Relaxed surfaces of MgMo2O6 (P42/mnm)

Miller indices refer to the conventional cell with roughly a = 4.7 Å, c = 8.8 Å. A slab's termination, or an adsorbate's site, needn't be the most stable one. Unless it was free, the lattice is the bulk crystal's, which may come from another functional.

A (110) slab with NH3 added as an adsorbate (H3Mg12Mo24NO72), relaxed in r2SCAN with the first 66 atoms held:
112
Lattice="8.8697 0 0 0 13.2925 0 0 0 24.1954" pbc="T T F"
O 2.842 6.64 6.23
O 6.016 6.64 6.229
O 8.864 6.64 6.242
O 2.842 13.286 6.23
O 6.017 13.286 6.229
O 8.864 13.286 6.243
O 4.429 2.019 7.151
O 4.429 4.615 7.151
O 4.429 8.665 7.15
O 4.429 11.261 7.151
O 1.637 2.057 7.318
O 7.221 2.057 7.318
O 1.637 4.576 7.318
O 7.221 4.577 7.318
Mo 1.518 6.64 7.334
Mo 7.339 6.64 7.334
O 1.637 8.704 7.318
O 7.222 8.704 7.318
O 1.637 11.223 7.318
O 7.222 11.223 7.318
Mo 1.519 13.286 7.334
Mo 7.34 13.286 7.334
Mg 8.864 3.317 7.381
Mg 8.864 9.963 7.381
Mg 4.429 6.64 7.453
Mg 4.43 13.286 7.453
Mo 3.06 3.317 7.712
Mo 5.798 3.317 7.712
Mo 3.06 9.963 7.712
Mo 5.799 9.963 7.712
O 8.864 6.639 8.724
O 8.864 13.285 8.724
O 2.865 6.64 8.923
O 5.993 6.64 8.922
O 2.865 13.286 8.922
O 5.994 13.286 8.922
O 8.864 3.317 9.346
O 8.864 9.963 9.346
O 2.918 3.317 9.474
O 5.94 3.317 9.474
O 2.918 9.963 9.474
O 5.94 9.963 9.474
O 4.429 1.414 10.823
O 1.568 1.463 10.824
O 7.291 1.463 10.824
Mo 1.241 3.317 10.823
Mg 4.429 3.317 10.823
Mo 7.617 3.317 10.823
O 1.568 5.171 10.823
O 4.429 5.22 10.823
O 7.291 5.171 10.823
Mo 3.101 6.64 10.823
Mo 5.758 6.64 10.823
Mg 8.864 6.64 10.823
O 1.568 8.109 10.824
O 4.429 8.061 10.824
O 7.291 8.109 10.824
Mo 1.241 9.963 10.824
Mg 4.429 9.963 10.823
Mo 7.617 9.963 10.824
O 1.568 11.817 10.823
O 7.291 11.817 10.823
O 4.429 11.866 10.823
Mo 3.101 13.287 10.824
Mo 5.758 13.287 10.823
Mg 8.864 13.286 10.824
O 2.922 3.315 12.146
O 5.937 3.315 12.147
O 2.919 9.964 12.174
O 5.94 9.963 12.175
O 8.864 3.317 12.31
O 8.864 9.963 12.301
O 2.87 6.651 12.731
O 5.988 6.65 12.732
O 2.87 13.279 12.73
O 5.988 13.279 12.73
O 8.864 6.66 12.924
O 8.864 13.271 12.924
Mo 3.062 3.318 13.908
Mo 5.796 3.317 13.909
Mo 3.06 9.964 13.936
Mo 5.798 9.964 13.936
Mg 4.429 -0.001 14.211
Mg 4.429 6.637 14.214
O 1.669 2.043 14.289
O 7.19 2.042 14.289
O 1.673 4.597 14.277
O 7.186 4.597 14.278
Mo 1.525 6.64 14.301
Mo 7.333 6.639 14.303
O 1.64 8.703 14.333
O 7.218 8.703 14.333
Mg 8.864 9.964 14.261
O 1.639 11.223 14.333
O 7.219 11.223 14.333
Mo 1.523 13.289 14.305
Mo 7.336 13.289 14.307
Mg 8.864 3.318 14.361
O 4.429 2.03 14.509
O 4.429 4.605 14.505
O 4.429 8.666 14.504
O 4.429 11.261 14.502
O 8.864 0.015 15.402
O 2.829 6.641 15.436
O 6.028 6.641 15.436
O 8.863 6.613 15.403
O 2.833 13.285 15.434
O 6.026 13.284 15.433
N 0.001 3.444 16.528
H 0.042 4.421 16.802
H 0.797 2.979 16.95
H 8.042 3.048 16.957

A (110) slab with NH3 added as an adsorbate (H3Mg12Mo24NO72), relaxed in r2SCAN with the first 66 atoms held:
112
Lattice="8.8697 0 0 0 13.2925 0 0 0 24.1954" pbc="T T F"
O 2.842 6.64 6.23
O 6.016 6.64 6.229
O 8.864 6.64 6.242
O 2.842 13.286 6.23
O 6.017 13.286 6.229
O 8.864 13.286 6.243
O 4.429 2.019 7.151
O 4.429 4.615 7.151
O 4.429 8.665 7.15
O 4.429 11.261 7.151
O 1.637 2.057 7.318
O 7.221 2.057 7.318
O 1.637 4.576 7.318
O 7.221 4.577 7.318
Mo 1.518 6.64 7.334
Mo 7.339 6.64 7.334
O 1.637 8.704 7.318
O 7.222 8.704 7.318
O 1.637 11.223 7.318
O 7.222 11.223 7.318
Mo 1.519 13.286 7.334
Mo 7.34 13.286 7.334
Mg 8.864 3.317 7.381
Mg 8.864 9.963 7.381
Mg 4.429 6.64 7.453
Mg 4.43 13.286 7.453
Mo 3.06 3.317 7.712
Mo 5.798 3.317 7.712
Mo 3.06 9.963 7.712
Mo 5.799 9.963 7.712
O 8.864 6.639 8.724
O 8.864 13.285 8.724
O 2.865 6.64 8.923
O 5.993 6.64 8.922
O 2.865 13.286 8.922
O 5.994 13.286 8.922
O 8.864 3.317 9.346
O 8.864 9.963 9.346
O 2.918 3.317 9.474
O 5.94 3.317 9.474
O 2.918 9.963 9.474
O 5.94 9.963 9.474
O 4.429 1.414 10.823
O 1.568 1.463 10.824
O 7.291 1.463 10.824
Mo 1.241 3.317 10.823
Mg 4.429 3.317 10.823
Mo 7.617 3.317 10.823
O 1.568 5.171 10.823
O 4.429 5.22 10.823
O 7.291 5.171 10.823
Mo 3.101 6.64 10.823
Mo 5.758 6.64 10.823
Mg 8.864 6.64 10.823
O 1.568 8.109 10.824
O 4.429 8.061 10.824
O 7.291 8.109 10.824
Mo 1.241 9.963 10.824
Mg 4.429 9.963 10.823
Mo 7.617 9.963 10.824
O 1.568 11.817 10.823
O 7.291 11.817 10.823
O 4.429 11.866 10.823
Mo 3.101 13.287 10.824
Mo 5.758 13.287 10.823
Mg 8.864 13.286 10.824
O 2.919 3.321 12.154
O 5.949 3.32 12.22
O 2.919 9.964 12.175
O 5.941 9.964 12.174
O 0 3.318 12.292
O 8.864 9.964 12.301
O 2.863 6.645 12.73
O 6 6.641 12.725
O 2.862 13.278 12.732
O 5.999 13.279 12.724
O 8.868 6.657 12.925
O 8.865 13.265 12.924
Mo 3.065 3.317 13.908
Mo 3.061 9.962 13.937
Mo 5.806 9.962 13.938
Mo 5.796 3.317 14.011
Mg 0.01 3.314 14.234
Mg 4.436 6.656 14.189
Mg 4.442 13.262 14.184
Mo 7.36 0.014 14.3
O 7.276 2.038 14.28
O 1.637 2.059 14.327
O 1.633 4.572 14.329
O 7.272 4.588 14.3
Mo 1.531 6.636 14.313
Mo 7.353 6.619 14.305
O 1.641 8.703 14.337
O 7.219 8.7 14.334
Mg 8.864 9.964 14.263
O 1.64 11.221 14.34
O 7.217 11.228 14.338
Mo 1.54 13.288 14.315
O 4.386 1.978 14.419
O 4.391 4.645 14.446
O 4.433 8.669 14.508
O 4.433 11.255 14.511
O 0.004 0.006 15.405
O 6.032 0.028 15.422
O 0 6.629 15.406
O 2.845 6.641 15.431
O 6.026 6.619 15.42
O 2.851 13.283 15.434
N 5.851 3.22 16.369
H 5.959 2.243 16.63
H 6.634 3.75 16.734
H 5.016 3.582 16.817
